Relaxed structures from a DFT study of the gas-phase ligand exchange RhCl(PF3)2 + AlH(CH3)2 → RhH(PF3)2 + Al(CH3)2Cl

They can include metastable forms and fragments. Learned potentials proposed many of the starting structures.

An intermediate (1 Al, 2 C, 1 Cl, 6 F, 7 H, 2 P and 1 Rh atoms, singlet), relaxed in ωB97X-D3(BJ):
20
pbc="F F F"
Rh 0.209 0.974 0.393
Cl 0.43 -0.81 1.975
F 0.269 3.813 -1.091
P -0.078 2.297 -1.225
F 0.681 2.005 -2.552
F -1.512 2.442 -1.812
F 1.23 2.17 3.226
P 0.886 2.539 1.755
F 2.178 3.331 1.396
F -0.057 3.75 2.023
Al -0.24 -1.708 0.021
C -2.089 -2.303 0.137
H -2.17 -3.258 0.684
H -2.722 -1.567 0.66
H -2.522 -2.465 -0.864
C 1.233 -2.633 -0.85
H 1.424 -3.615 -0.385
H 2.168 -2.052 -0.793
H 1.018 -2.815 -1.917
H -0.335 -0.095 -0.78

The reactants' complex (1 Al, 2 C, 1 Cl, 6 F, 7 H, 2 P and 1 Rh atoms, singlet), relaxed in ωB97X-D3(BJ):
20
pbc="F F F"
Rh -0.135 0.331 -0.971
Cl 0.915 2.158 0.192
F 2.072 -0.305 -3.218
P 0.947 0.693 -2.815
F 1.738 2.021 -2.969
F 0.172 0.716 -4.168
F -0.427 -2.793 -0.79
P -0.846 -1.553 -1.63
F -0.491 -2.099 -3.047
F -2.383 -1.815 -1.658
Al 0.754 0.277 1.469
C 0.614 0.738 3.355
H 0.172 -0.09 3.937
H -0.001 1.636 3.535
H 1.613 0.929 3.782
C -1.339 0.004 0.841
H -1.523 -0.995 1.267
H -1.417 0.744 1.657
H -2.216 0.25 0.218
H 1.779 -0.848 1.012
